Relaxed point defects in SnBrCl (Pnma)

Each is one defect in a periodic cell, named by the atoms that it adds and removes. Nearby atoms may have rearranged, and its site needn't be the most stable one. Unless it was free, the lattice is the bulk crystal's, which may come from another functional.

One interstitial H atom (Br16Cl16HSn16, charge +1), loosely relaxed in r2SCAN+rVV10:
49
Lattice="-8.3002 -8.3607 0 8.3002 -8.3607 0 -8.3002 0 9.8171" pbc="T T T"
Cl -1.262 -15.634 0.485
Cl -1.269 -11.489 0.525
Cl -1.221 -7.278 0.593
Cl -1.249 -3.056 0.636
Sn -7.11 -7.168 1.352
Sn 1.142 -11.476 1.538
Sn 1.187 -3.16 1.519
Sn 1.353 -7.302 1.624
Br -4.042 -9.368 1.678
Br -4.138 -13.575 1.75
Br 4.166 -9.385 1.751
Br -4.098 -5.273 1.765
Sn -2.537 -7.371 2.98
Br 0.033 -13.578 3.133
Br 0.033 -9.348 3.207
Br -8.251 -9.25 3.226
Br 0.07 -5.256 3.221
Sn -2.954 -15.676 3.306
Sn -2.981 -11.456 3.393
Sn -3.039 -3.209 3.429
H -6.687 -8.282 4.034
Cl -5.403 -11.45 4.388
Cl -5.611 -7.457 4.384
Cl 2.902 -7.307 4.4
Cl -5.455 -3.135 4.407
Cl -3.012 -5.301 5.437
Cl -2.894 -13.567 5.48
Cl -11.209 -9.374 5.488
Cl -2.887 -9.372 5.477
Sn -5.327 -13.581 6.489
Sn -5.336 -0.998 6.502
Br -8.379 -11.454 6.559
Br -0.033 -7.299 6.608
Sn -5.376 -5.156 6.634
Br -8.347 -3.14 6.612
Sn -5.243 -9.461 6.654
Br -8.387 -7.259 6.671
Sn -9.559 -13.558 8.127
Br -12.511 -7.287 8.14
Br -4.127 -11.531 8.203
Sn -9.509 -9.422 8.2
Sn -1.197 -9.379 8.206
Br -4.183 -7.287 8.193
Sn -9.546 -5.16 8.193
Br -4.195 -3.145 8.162
Cl -7.074 -13.507 9.214
Cl -7.07 -9.384 9.285
Cl -7.068 -5.19 9.335
Cl -7.046 -1.067 9.268

One interstitial H atom (Br16Cl16HSn16, charge -1), loosely relaxed in r2SCAN+rVV10:
49
Lattice="-8.3002 -8.3607 0 8.3002 -8.3607 0 -8.3002 0 9.8171" pbc="T T T"
Cl -1.193 -15.694 0.501
Cl -1.24 -11.506 0.477
Cl -1.193 -7.26 0.5
Cl -1.357 -3.142 0.455
H -4.954 -11.483 1.435
Br -4.114 -8.834 1.547
Sn 1.179 -11.497 1.614
Sn 1.212 -7.353 1.625
Sn -7.088 -7.271 1.625
Br 4.183 -5.773 1.588
Sn 1.329 -3.141 1.649
Br 4.224 -9.483 1.729
Br -4.083 -5.147 1.739
Sn -3.443 -11.467 2.59
Br 0.015 -13.57 3.203
Br -0.004 -9.423 3.182
Br -8.22 -9.262 3.242
Br 0.082 -5.39 3.271
Sn -2.922 -3.133 3.284
Sn -2.849 -15.73 3.433
Sn -2.846 -7.253 3.417
Cl -5.553 -11.48 4.225
Cl 2.943 -7.472 4.41
Cl -5.357 -7.213 4.403
Cl -5.359 -3.136 4.406
Cl -2.919 -13.557 5.302
Cl -2.904 -9.412 5.334
Cl -2.853 -5.168 5.533
Cl -11.146 -9.475 5.554
Sn -5.273 -13.612 6.382
Sn -5.264 -9.374 6.401
Sn -5.291 -5.209 6.534
Sn -5.284 -1.077 6.543
Br -8.31 -11.488 6.576
Br 0.061 -7.353 6.639
Br -8.262 -7.309 6.62
Br -8.295 -3.126 6.615
Br -4.131 -11.513 7.996
Br -4.149 -7.362 8.1
Br -12.457 -7.254 8.081
Sn -9.397 -13.612 8.186
Sn -9.399 -9.388 8.184
Br -4.112 -3.176 8.191
Sn -1.153 -9.464 8.285
Sn -9.444 -5.171 8.29
Cl -6.992 -13.538 9.26
Cl -6.997 -9.469 9.269
Cl -6.991 -5.165 9.323
Cl -7.001 -1.13 9.348

One interstitial H atom (Br16Cl16HSn16, atomic moments summing to 0.7 μB), loosely relaxed in r2SCAN+rVV10:
49
Lattice="-8.3002 -8.3607 0 8.3002 -8.3607 0 -8.3002 0 9.8171" pbc="T T T"
Cl -1.159 -15.753 0.503
Cl -1.16 -7.212 0.502
Cl -1.334 -3.133 0.479
Cl -1.244 -11.499 0.557
Br -4.078 -8.975 1.515
Sn 1.099 -3.133 1.524
H -5.323 -11.499 1.646
Sn 1.181 -11.495 1.626
Sn 1.266 -7.39 1.552
Sn -7.032 -7.23 1.555
Br 4.24 -5.639 1.562
Br 4.206 -9.46 1.724
Br -4.104 -5.17 1.74
Sn -3.52 -11.479 2.865
Br -8.155 -9.441 3.145
Br 0.053 -13.614 3.203
Br 0.037 -9.377 3.184
Br 0.152 -5.192 3.152
Sn -2.884 -7.282 3.345
Sn -2.951 -3.134 3.328
Sn -2.879 -15.722 3.362
Cl -5.596 -11.48 4.449
Cl 2.972 -7.416 4.392
Cl -5.334 -7.27 4.386
Cl -5.363 -3.132 4.422
Cl -2.904 -13.499 5.262
Cl -2.889 -9.475 5.292
Cl -11.119 -9.468 5.527
Cl -2.826 -5.172 5.504
Sn -5.25 -13.593 6.438
Sn -5.248 -9.398 6.444
Sn -5.249 -5.22 6.526
Sn -5.242 -1.067 6.534
Br -8.269 -7.318 6.613
Br 0.036 -7.326 6.614
Br -8.284 -3.128 6.551
Br -8.309 -11.496 6.669
Br -4.114 -11.51 8.048
Br -4.091 -7.361 8.072
Br -12.379 -7.256 8.054
Sn -9.439 -9.401 8.243
Sn -1.137 -9.418 8.161
Sn -9.434 -5.213 8.173
Br -4.099 -3.167 8.192
Sn -9.442 -13.604 8.25
Cl -6.989 -13.566 9.292
Cl -6.991 -9.44 9.296
Cl -6.995 -5.099 9.306
Cl -6.999 -1.184 9.315

One interstitial Ag atom (AgBr16Cl16Sn16, charge +1), relaxed in r2SCAN+rVV10:
49
Lattice="-8.3002 -8.3607 0 8.3002 -8.3607 0 -8.3002 0 9.8171" pbc="T T T"
Cl -1.186 -11.468 0.489
Cl -1.299 -15.621 0.55
Ag -3.886 -11.542 0.611
Cl -1.298 -7.36 0.563
Cl -1.305 -3.124 0.551
Sn -7.167 -7.31 1.569
Sn 1.137 -7.306 1.574
Sn 1.087 -3.129 1.635
Br 4.199 -9.39 1.728
Br -4.101 -5.258 1.723
Sn 1.262 -11.484 1.794
Br -4.289 -9.241 1.805
Br -4.277 -13.768 1.862
Br 0 -13.537 3.235
Br -8.33 -9.388 3.225
Br -0.029 -5.234 3.228
Br 0.011 -9.456 3.259
Sn -2.966 -3.16 3.316
Sn -2.914 -15.832 3.414
Sn -2.925 -7.219 3.396
Sn -2.997 -11.502 3.669
Cl -5.428 -3.164 4.33
Cl -5.465 -11.489 4.426
Cl -5.407 -7.319 4.416
Cl 2.898 -7.331 4.41
Cl -11.224 -9.404 5.425
Cl -2.915 -5.239 5.43
Cl -2.923 -13.526 5.523
Cl -2.923 -9.449 5.521
Sn -5.414 -5.373 6.408
Sn -5.435 -0.907 6.418
Sn -5.413 -13.567 6.611
Br -8.295 -11.49 6.602
Sn -5.409 -9.429 6.624
Br -8.323 -7.264 6.588
Br -0.036 -7.345 6.593
Br -8.347 -3.138 6.655
Br -4.126 -3.095 7.853
Br -12.516 -7.337 8.098
Br -4.198 -7.3 8.113
Sn -9.427 -13.597 8.232
Br -4.236 -11.504 8.196
Sn -9.426 -9.398 8.23
Sn -1.195 -9.411 8.25
Sn -9.492 -5.225 8.246
Cl -7.025 -13.641 9.269
Cl -7.02 -9.352 9.275
Cl -7.062 -5.232 9.322
Cl -7.062 -1.051 9.306

One interstitial Ag atom (AgBr16Cl16Sn16, charge +3), relaxed in r2SCAN+rVV10:
49
Lattice="-8.3002 -8.3607 0 8.3002 -8.3607 0 -8.3002 0 9.8171" pbc="T T T"
Ag -5.036 -11.482 0.374
Cl -1.217 -11.455 0.549
Cl -1.21 -7.273 0.54
Cl -1.744 -3.075 0.493
Cl -1.178 -15.754 0.553
Sn 0.433 -3.134 1.376
Sn 1.228 -7.483 1.48
Sn -7.053 -7.144 1.506
Br -3.992 -13.526 1.737
Sn 1.244 -11.484 1.65
Br 4.062 -9.373 1.734
Br -4.201 -5.239 1.72
Br -4.009 -9.427 1.831
Br 0.143 -4.968 3.149
Br 0.083 -13.596 3.208
Br -8.081 -9.682 3.195
Br 0.084 -9.37 3.215
Sn -2.891 -7.189 3.245
Sn -2.948 -15.778 3.266
Sn -2.794 -11.503 3.429
Sn -3.083 -3.126 3.425
Cl -5.274 -11.538 4.44
Cl -5.379 -7.3 4.378
Cl 2.895 -7.269 4.361
Cl -5.469 -3.156 4.407
Cl -11.162 -9.326 5.373
Cl -2.851 -5.265 5.406
Cl -2.88 -13.689 5.488
Cl -2.895 -9.298 5.46
Sn -5.44 -13.547 6.449
Sn -5.459 -9.461 6.446
Sn -5.314 -5.373 6.365
Sn -5.319 -0.91 6.391
Br -8.245 -7.231 6.649
Br -8.474 -3.119 6.557
Br -8.284 -11.523 6.695
Br 0.032 -7.371 6.693
Sn -1.576 -9.349 7.826
Sn -9.813 -5.276 7.848
Br -3.86 -3.072 7.839
Br -4.235 -11.481 8.06
Br -12.519 -7.335 8.137
Br -4.219 -7.345 8.129
Sn -9.48 -13.603 8.346
Sn -9.479 -9.431 8.325
Cl -7.004 -13.592 9.332
Cl -6.995 -9.397 9.305
Cl -7.126 -4.834 9.527
Cl -7.038 -1.458 9.56

One interstitial Ag atom (AgBr16Cl16Sn16, charge -1), loosely relaxed in r2SCAN+rVV10:
49
Lattice="-8.3002 -8.3607 0 8.3002 -8.3607 0 -8.3002 0 9.8171" pbc="T T T"
Cl -1.291 -3.194 0.406
Cl -1.148 -15.616 0.491
Cl -1.244 -11.513 0.518
Cl -1.167 -7.271 0.51
Ag 2.576 -3.279 0.539
Br -4.134 -8.786 1.521
Sn 1.294 -7.467 1.522
Sn -6.989 -7.155 1.521
Sn 1.177 -11.5 1.632
Br 4.222 -5.843 1.619
Br 4.342 -9.483 1.745
Br -3.999 -5.137 1.768
Sn -3.817 -11.463 2.518
Sn 0.688 -3.166 2.497
Br 0.043 -13.486 3.216
Br 0.019 -9.486 3.172
Sn -2.837 -3.129 3.292
Br -8.14 -8.835 3.368
Sn -2.806 -7.3 3.431
Br 0.178 -5.818 3.449
Sn -2.792 -15.696 3.509
Cl -5.648 -11.466 4.444
Cl 2.991 -7.524 4.441
Cl -5.308 -7.188 4.415
Cl -5.326 -3.115 4.403
Cl -2.946 -13.499 5.305
Cl -2.913 -9.453 5.334
Cl -2.842 -5.156 5.532
Cl -11.148 -9.503 5.591
Sn -5.327 -5.268 6.435
Sn -5.277 -13.617 6.472
Sn -5.244 -9.359 6.475
Sn -5.335 -1.027 6.472
Br -8.361 -11.451 6.557
Br -0.003 -7.359 6.643
Br -8.344 -7.303 6.579
Br -8.276 -3.113 6.633
Br -4.143 -11.507 8.035
Br -12.451 -7.262 8.069
Br -4.123 -7.337 8.068
Sn -9.432 -13.592 8.208
Sn -9.44 -9.378 8.19
Sn -9.475 -5.188 8.241
Br -4.09 -3.189 8.188
Sn -1.139 -9.432 8.295
Cl -6.98 -13.474 9.162
Cl -6.996 -9.478 9.189
Cl -7.026 -5.343 9.191
Cl -7.03 -0.981 9.293

One interstitial Ag atom (AgBr16Cl16Sn16, atomic moments summing to 0.6 μB), relaxed in r2SCAN+rVV10:
49
Lattice="-8.3002 -8.3607 0 8.3002 -8.3607 0 -8.3002 0 9.8171" pbc="T T T"
Cl -1.216 -15.683 0.531
Cl -1.272 -11.486 0.521
Cl -1.232 -7.286 0.539
Cl -1.309 -3.122 0.516
Ag -4.867 -11.644 0.57
Sn 1.153 -11.484 1.645
Sn 1.207 -7.367 1.572
Sn -7.096 -7.239 1.569
Br 4.205 -9.453 1.729
Br -4.127 -9.022 1.654
Br 4.218 -5.691 1.672
Br -4.096 -5.179 1.708
Sn 1.038 -3.11 1.943
Sn -3.249 -11.474 3.03
Br -0.011 -13.552 3.21
Br -0.019 -9.43 3.21
Br -8.278 -9.201 3.318
Br 0.028 -5.394 3.302
Sn -2.989 -3.142 3.291
Sn -2.856 -7.23 3.372
Sn -2.855 -15.796 3.46
Cl -5.545 -11.487 4.343
Cl 2.91 -7.412 4.412
Cl -5.378 -7.239 4.394
Cl -5.411 -3.151 4.363
Cl -2.935 -13.55 5.359
Cl -2.923 -9.417 5.358
Cl -11.211 -9.441 5.504
Cl -2.892 -5.204 5.483
Sn -5.365 -5.329 6.402
Sn -5.3 -13.589 6.479
Sn -5.288 -9.394 6.479
Sn -5.399 -0.95 6.454
Br -8.333 -11.485 6.603
Br -8.317 -7.287 6.603
Br 0.001 -7.333 6.61
Br -8.309 -3.133 6.632
Br -4.014 -3.121 7.943
Br -4.157 -11.497 8.062
Br -12.494 -7.292 8.078
Br -4.177 -7.341 8.076
Sn -9.432 -13.614 8.21
Sn -9.434 -9.385 8.212
Sn -1.152 -9.437 8.274
Sn -9.452 -5.198 8.261
Cl -7.021 -13.558 9.267
Cl -7.021 -9.427 9.273
Cl -7.042 -5.237 9.298
Cl -7.043 -1.053 9.307

One interstitial Ag atom (AgBr16Cl16Sn16, charge +2, atomic moments summing to 0.8 μB), relaxed in r2SCAN+rVV10:
49
Lattice="-8.3002 -8.3607 0 8.3002 -8.3607 0 -8.3002 0 9.8171" pbc="T T T"
Ag -5.397 -11.51 0.288
Cl -1.245 -15.701 0.533
Cl -1.208 -11.473 0.48
Cl -1.218 -7.259 0.516
Cl -1.299 -3.112 0.62
Sn 1.216 -7.421 1.481
Sn -7.106 -7.206 1.463
Sn 1.227 -11.484 1.643
Br -4.098 -9.473 1.647
Br -4.035 -13.566 1.688
Br 4.138 -9.372 1.692
Br -4.164 -5.241 1.689
Sn 0.789 -3.133 1.983
Br 0.036 -13.58 3.158
Br 0.048 -9.383 3.162
Sn -3.043 -7.24 3.349
Br -0.014 -5.201 3.341
Sn -2.977 -15.726 3.352
Sn -2.888 -11.514 3.399
Br -8.306 -9.437 3.353
Sn -3.102 -3.107 3.358
Cl -5.381 -11.51 4.326
Cl -5.46 -7.359 4.337
Cl 2.877 -7.281 4.352
Cl -5.484 -3.142 4.357
Cl -2.886 -13.597 5.436
Cl -11.222 -9.366 5.407
Cl -2.908 -9.367 5.413
Cl -2.937 -5.303 5.374
Sn -5.432 -5.39 6.41
Sn -5.402 -0.88 6.408
Sn -5.332 -13.549 6.518
Sn -5.328 -9.456 6.523
Br -8.354 -3.119 6.542
Br -8.275 -7.256 6.6
Br -0.005 -7.336 6.572
Br -8.329 -11.498 6.66
Br -3.986 -3.137 7.915
Br -4.148 -11.5 8.119
Sn -1.185 -9.384 8.122
Br -12.488 -7.313 8.086
Br -4.215 -7.317 8.086
Sn -9.492 -5.218 8.119
Sn -9.46 -13.589 8.263
Sn -9.458 -9.408 8.28
Cl -7.021 -5.124 9.247
Cl -7.057 -1.074 9.236
Cl -7.012 -13.634 9.278
Cl -7.002 -9.365 9.286

One interstitial B atom (BBr16Cl16Sn16, charge +3), loosely relaxed in r2SCAN+rVV10:
49
Lattice="-8.3002 -8.3607 0 8.3002 -8.3607 0 -8.3002 0 9.8171" pbc="T T T"
Cl -1.272 -15.723 0.496
Cl -1.27 -3.066 0.515
Cl -1.366 -10.943 0.643
Cl -1.32 -7.844 0.669
B -0.413 -9.411 0.932
Sn -7.137 -7.368 1.514
Sn 1.176 -3.064 1.524
Br -4.084 -13.566 1.63
Br -4.07 -5.225 1.615
Br 4.292 -9.403 1.742
Sn 1.834 -11.879 1.819
Sn 1.824 -6.909 1.802
Br -4.3 -9.407 1.887
Br 0.159 -9.419 2.97
Br 0.082 -13.585 3.122
Br 0.094 -5.214 3.148
Br -8.288 -9.395 3.206
Sn -2.822 -15.657 3.279
Sn -2.798 -3.141 3.273
Sn -3.034 -11.44 3.477
Sn -3.048 -7.357 3.456
Cl 2.948 -7.256 4.302
Cl -5.342 -3.204 4.302
Cl -5.45 -11.582 4.437
Cl -5.458 -7.235 4.424
Cl -11.275 -9.384 5.329
Cl -2.885 -13.584 5.53
Cl -2.957 -9.396 5.455
Cl -2.89 -5.225 5.509
Sn -5.333 -13.534 6.545
Br -8.344 -11.496 6.505
Sn -5.428 -9.403 6.494
Br -8.328 -7.302 6.542
Sn -5.33 -5.278 6.535
Br -0.072 -7.277 6.56
Br -8.39 -3.194 6.584
Sn -5.57 -1.039 6.689
Sn -9.933 -9.411 7.605
Sn -9.463 -13.614 8.097
Br -12.489 -7.442 8.131
Sn -9.468 -5.212 8.112
Br -4.18 -3.018 8.115
Br -4.266 -11.426 8.151
Br -4.255 -7.383 8.152
Sn -1.311 -9.409 8.278
Cl -7.08 -1.052 9.167
Cl -7.085 -13.558 9.284
Cl -7.073 -5.249 9.309
Cl -7.216 -9.425 9.651

One interstitial B atom (BBr16Cl16Sn16, charge +1), loosely relaxed in r2SCAN+rVV10:
49
Lattice="-8.3002 -8.3607 0 8.3002 -8.3607 0 -8.3002 0 9.8171" pbc="T T T"
Cl -1.269 -15.605 0.462
Cl -1.231 -7.323 0.453
Cl -1.433 -3.163 0.47
Cl -1.243 -11.481 0.59
Sn 0.991 -3.165 1.446
Sn 1.206 -11.536 1.542
Sn -7.12 -7.415 1.529
Sn 1.229 -7.23 1.57
Br -4.348 -13.138 1.731
Br 4.185 -9.425 1.697
Br -4.141 -5.27 1.684
Br -4.295 -9.755 1.773
B -4.162 -11.48 2.989
Br 0.151 -13.745 3.132
Br -8.449 -9.331 3.137
Br 0.175 -9.24 3.121
Br -0.084 -5.286 3.152
Sn -2.98 -3.213 3.225
Sn -2.95 -15.834 3.379
Sn -3.026 -7.322 3.413
Sn -2.022 -11.505 3.888
Cl -5.573 -11.471 4.153
Cl -5.447 -7.402 4.336
Cl 2.88 -7.253 4.306
Cl -5.409 -3.168 4.346
Cl -11.224 -9.311 5.351
Cl -2.923 -5.353 5.374
Cl -2.915 -13.552 5.457
Cl -2.93 -9.428 5.471
Sn -5.388 -5.207 6.433
Sn -5.429 -1.052 6.42
Sn -5.391 -13.624 6.543
Br -8.335 -11.475 6.526
Sn -5.44 -9.371 6.647
Br -8.313 -7.335 6.593
Br -0.036 -7.295 6.595
Br -8.297 -3.078 6.654
Br -4.178 -3.114 7.953
Br -4.219 -11.512 8.1
Br -12.559 -7.328 8.081
Br -4.245 -7.311 8.134
Sn -9.461 -13.544 8.218
Sn -9.466 -9.408 8.23
Sn -1.244 -9.354 8.196
Sn -9.52 -5.257 8.205
Cl -7.034 -13.551 9.233
Cl -7.026 -9.449 9.234
Cl -7.076 -5.124 9.187
Cl -7.099 -1.118 9.202

One interstitial B atom (BBr16Cl16Sn16, charge +2, atomic moments summing to 0.7 μB), loosely relaxed in r2SCAN+rVV10:
49
Lattice="-8.3002 -8.3607 0 8.3002 -8.3607 0 -8.3002 0 9.8171" pbc="T T T"
Cl -1.307 -15.564 0.488
Cl -1.165 -11.487 0.496
Cl -1.292 -7.389 0.489
Cl -1.437 -3.141 0.461
Sn 1.292 -11.52 1.447
Sn 0.949 -3.147 1.402
Sn -7.198 -7.398 1.534
Sn 1.118 -7.25 1.568
Br -4.166 -13.159 1.713
Br 4.169 -9.409 1.7
Br -4.141 -5.253 1.696
Br -4.137 -9.797 1.754
B -4.152 -11.497 2.866
Br 0.096 -13.595 3.153
Br 0.111 -9.396 3.163
Br -8.43 -9.349 3.153
Br -0.104 -5.273 3.159
Sn -2.978 -3.171 3.221
Sn -2.974 -15.84 3.41
Sn -3.003 -7.213 3.455
Sn -1.957 -11.51 4.035
Cl -5.435 -11.498 4.107
Cl -5.442 -7.379 4.333
Cl 2.867 -7.261 4.313
Cl -5.408 -3.16 4.355
Cl -11.223 -9.328 5.375
Cl -2.921 -5.31 5.4
Cl -2.903 -13.58 5.491
Cl -2.918 -9.414 5.487
Sn -5.402 -5.205 6.422
Sn -5.415 -1.062 6.397
Br -8.298 -11.481 6.5
Sn -5.426 -13.652 6.632
Br -8.32 -7.318 6.584
Br -0.039 -7.305 6.573
Br -8.364 -3.118 6.605
Sn -5.461 -9.343 6.689
Br -4.198 -3.121 7.968
Br -4.233 -11.509 8.123
Br -12.538 -7.339 8.098
Br -4.242 -7.305 8.142
Sn -9.47 -13.523 8.179
Sn -9.478 -9.452 8.179
Sn -1.286 -9.301 8.188
Sn -9.578 -5.326 8.214
Cl -7.021 -13.602 9.203
Cl -7.022 -9.404 9.205
Cl -7.111 -5.166 9.218
Cl -7.122 -1.088 9.225

One interstitial C atom (Br16CCl16Sn16, charge +2), loosely relaxed in r2SCAN+rVV10:
49
Lattice="-8.3002 -8.3607 0 8.3002 -8.3607 0 -8.3002 0 9.8171" pbc="T T T"
Cl -1.319 -15.643 0.498
Cl -1.134 -7.262 0.451
Cl -1.186 -3.188 0.502
Cl -1.319 -11.453 0.599
Sn -7.203 -7.284 1.471
Sn 1.348 -7.309 1.636
Sn 1.271 -3.077 1.567
Br -4.037 -13.638 1.713
Sn 1.093 -11.514 1.69
Br 4.185 -9.448 1.654
Br -4.184 -5.252 1.76
Br -4.266 -9.299 2.106
Br -8.338 -9.448 3.116
Br 0.052 -9.305 3.186
Sn -2.344 -6.734 3.191
Br 0.372 -5.131 3.219
Sn -2.892 -15.843 3.293
Br -0.018 -13.625 3.281
Sn -3.043 -3.084 3.375
Sn -2.865 -11.88 3.467
C -4.038 -8.161 3.808
Cl -5.321 -11.635 4.442
Cl -5.597 -7.612 4.357
Cl 2.944 -7.373 4.352
Cl -5.437 -3.09 4.381
Cl -3.239 -9.133 5.116
Cl -2.984 -5.299 5.433
Cl -2.833 -13.723 5.459
Cl -11.184 -9.436 5.458
Sn -5.332 -13.615 6.46
Br -8.39 -3.038 6.541
Sn -5.372 -0.996 6.479
Br -8.353 -11.469 6.586
Br -8.288 -7.416 6.622
Br -0.066 -7.293 6.585
Sn -5.411 -5.188 6.695
Sn -5.793 -9.528 6.957
Br -4.117 -11.501 8.054
Br -12.411 -7.372 8.131
Br -4.179 -3.16 8.14
Sn -9.486 -13.557 8.229
Sn -9.629 -9.371 8.193
Sn -1.165 -9.384 8.243
Br -4.278 -7.369 8.156
Sn -9.433 -5.159 8.255
Cl -6.968 -5.172 9.198
Cl -7.041 -0.965 9.235
Cl -7.062 -13.564 9.27
Cl -7.07 -9.508 9.313

One interstitial C atom (Br16CCl16Sn16, charge +4), loosely relaxed in r2SCAN+rVV10:
49
Lattice="-8.3002 -8.3607 0 8.3002 -8.3607 0 -8.3002 0 9.8171" pbc="T T T"
Cl -1.236 -15.666 0.514
Cl -1.145 -11.468 0.509
Cl -1.265 -7.365 0.5
Cl -1.447 -3.093 0.525
Sn 0.866 -3.135 1.332
Sn 1.156 -7.265 1.446
Sn 1.377 -11.502 1.538
Sn -7.109 -7.393 1.453
Br -4.314 -13.123 1.572
Br -4.305 -9.927 1.686
Br 4.149 -9.426 1.749
Br -4.115 -5.186 1.725
C -5.308 -11.541 2.226
Br 0.069 -5.066 3.04
Br -8.149 -9.584 3.096
Br 0.173 -13.571 3.185
Br 0.178 -9.426 3.223
Sn -2.888 -3.114 3.198
Sn -3.079 -15.726 3.459
Sn -3.048 -7.201 3.474
Cl -5.428 -11.6 3.941
Sn -1.746 -11.485 4.129
Cl 2.818 -7.239 4.345
Cl -5.451 -7.346 4.352
Cl -5.345 -3.164 4.428
Cl -11.146 -9.207 5.353
Cl -2.825 -5.383 5.379
Cl -2.905 -13.648 5.549
Cl -2.915 -9.361 5.533
Sn -5.308 -5.182 6.375
Sn -5.322 -1.087 6.371
Br -8.442 -3.134 6.466
Br -8.283 -11.508 6.562
Br 0.016 -7.354 6.688
Br -8.267 -7.258 6.652
Sn -5.493 -13.683 6.783
Sn -5.485 -9.34 6.774
Br -4.023 -3.115 7.917
Sn -1.502 -9.186 8.099
Sn -9.757 -5.403 8.062
Br -4.206 -11.499 8.156
Br -4.149 -7.37 8.215
Br -12.505 -7.313 8.203
Sn -9.47 -13.473 8.263
Sn -9.47 -9.502 8.251
Cl -6.973 -9.39 9.231
Cl -6.98 -13.602 9.252
Cl -7.083 -4.921 9.383
Cl -7.027 -1.375 9.403

One interstitial C atom (Br16CCl16Sn16), loosely relaxed in r2SCAN+rVV10:
49
Lattice="-8.3002 -8.3607 0 8.3002 -8.3607 0 -8.3002 0 9.8171" pbc="T T T"
Cl -1.288 -11.411 0.491
Cl -1.217 -7.366 0.535
Cl 6.845 -7.335 0.475
Cl -1.178 -3.125 0.539
Sn -7.341 -7.343 1.403
Sn 1.151 -11.491 1.518
Br 4.137 -9.42 1.638
Sn 1.237 -7.418 1.557
Sn 1.24 -3.133 1.624
Br -4.122 -13.678 1.713
Br -3.85 -5.334 1.866
Br -4.558 -8.97 2.322
Br -0.255 -13.428 3.138
Br 0.108 -9.483 3.172
Br -8.282 -9.442 3.206
Br 0.155 -5.159 3.167
Sn -3.005 -15.798 3.277
Sn -2.962 -3.149 3.331
Sn -2.858 -11.768 3.421
Sn -2.583 -7.145 3.726
Cl -5.99 -6.745 4.086
C -4.678 -7.939 4.159
Cl -5.409 -11.606 4.339
Cl 2.896 -7.368 4.371
Cl -5.411 -3.098 4.351
Cl -2.889 -13.559 5.409
Cl -2.972 -5.096 5.448
Cl -11.183 -9.413 5.504
Cl -2.684 -9.792 5.564
Sn -5.241 -9.313 5.932
Sn -5.319 -0.988 6.407
Br -8.331 -11.519 6.579
Br -8.327 -7.258 6.617
Br -0.16 -7.303 6.552
Sn -5.353 -13.498 6.698
Br -8.237 -3.178 6.711
Sn -5.538 -5.076 6.801
Br -4.167 -7.283 7.891
Sn -9.61 -13.519 8.105
Br -12.44 -7.315 8.118
Sn -1.258 -9.43 8.163
Sn -9.392 -9.349 8.207
Br -4.216 -3.078 8.237
Br -4.063 -11.746 8.303
Sn -9.577 -5.226 8.335
Cl -7.139 -13.648 9.192
Cl -6.976 -9.425 9.263
Cl -6.996 -5.272 9.299
Cl -7.063 -0.899 9.254

One interstitial C atom (Br16CCl16Sn16, charge -2), loosely relaxed in r2SCAN+rVV10:
49
Lattice="-8.3002 -8.3607 0 8.3002 -8.3607 0 -8.3002 0 9.8171" pbc="T T T"
Cl 6.994 -7.496 0.433
Cl -1.248 -11.339 0.497
Cl -1.188 -3.184 0.519
Cl -1.245 -7.39 0.595
Sn -7.135 -7.472 1.347
Br -4.091 -13.589 1.602
Sn 1.183 -11.506 1.583
Sn 1.17 -7.388 1.587
Sn 1.296 -3.231 1.591
Br 4.183 -9.486 1.69
Br -4.022 -5.294 1.82
Br -4.294 -9.269 1.857
Br -0.395 -13.507 2.854
Br -8.225 -9.497 3.136
Br 0.085 -5.214 3.187
Sn -2.998 -15.676 3.281
Sn -2.997 -11.49 3.274
Br 0.124 -9.506 3.264
Sn -2.917 -3.174 3.284
Sn -3.071 -7.347 3.724
Cl -6.377 -6.689 4.007
Cl -5.408 -11.598 4.291
Cl 2.922 -7.317 4.313
Cl -5.303 -3.209 4.394
C -4.935 -7.269 4.929
Cl -2.853 -13.594 5.361
Cl -11.103 -9.342 5.412
Cl -2.798 -9.664 5.524
Cl -2.608 -4.997 5.594
Sn -5.404 -9.07 6.154
Sn -5.111 -5.592 6.41
Sn -5.203 -1.155 6.524
Sn -5.239 -13.511 6.589
Br -0.081 -7.341 6.58
Br -8.26 -3.261 6.609
Br -8.238 -11.501 6.682
Br -8.187 -7.333 6.706
Sn -9.49 -13.579 8.13
Sn -1.254 -9.506 8.117
Br -12.421 -7.317 8.101
Br -3.98 -11.751 8.22
Br -12.257 -11.213 8.245
Br -4.041 -7.518 8.213
Sn -9.461 -9.417 8.291
Sn -9.445 -5.22 8.304
Cl -7.031 -13.616 9.214
Cl -7.031 -1.121 9.161
Cl -6.972 -9.461 9.365
Cl -6.997 -5.287 9.356

One interstitial C atom (Br16CCl16Sn16, charge -1, atomic moments summing to 0.6 μB), loosely relaxed in r2SCAN+rVV10:
49
Lattice="-8.3002 -8.3607 0 8.3002 -8.3607 0 -8.3002 0 9.8171" pbc="T T T"
Cl 6.974 -7.471 0.412
Cl -1.257 -11.357 0.48
Cl -1.196 -3.196 0.516
Cl -1.221 -7.381 0.555
Sn -7.163 -7.493 1.277
Br -4.101 -13.564 1.636
Sn 1.172 -11.52 1.588
Sn 1.183 -7.401 1.584
Sn 1.276 -3.241 1.638
Br 4.171 -9.524 1.707
Br -4.046 -5.291 1.788
Br -4.293 -9.26 1.885
Br -0.363 -13.514 2.882
Br -8.254 -9.464 3.123
Br 0.114 -9.486 3.246
Br 0.09 -5.245 3.2
Sn -2.997 -15.702 3.3
Sn -2.996 -11.531 3.297
Sn -2.94 -3.188 3.281
Sn -3 -7.342 3.622
Cl -6.329 -6.728 4.011
Cl 2.92 -7.333 4.312
Cl -5.401 -11.547 4.358
Cl -5.319 -3.267 4.425
C -4.916 -7.231 4.897
Cl -2.849 -13.608 5.357
Cl -11.113 -9.357 5.405
Cl -2.809 -9.533 5.528
Cl -2.666 -5.134 5.598
Sn -5.334 -9.033 6.285
Sn -5.118 -5.503 6.527
Sn -5.217 -1.123 6.509
Sn -5.249 -13.52 6.561
Br -8.252 -11.508 6.626
Br -0.031 -7.347 6.596
Br -8.261 -3.242 6.587
Br -8.151 -7.331 6.704
Sn -9.443 -13.57 8.149
Br -4.019 -11.673 8.148
Sn -1.211 -9.512 8.114
Br -12.424 -7.332 8.103
Br -4.02 -2.957 8.198
Sn -9.439 -9.425 8.27
Br -4.129 -7.476 8.279
Sn -9.438 -5.211 8.309
Cl -7.013 -13.602 9.211
Cl -7.019 -1.137 9.178
Cl -6.976 -9.49 9.324
Cl -6.987 -5.245 9.335
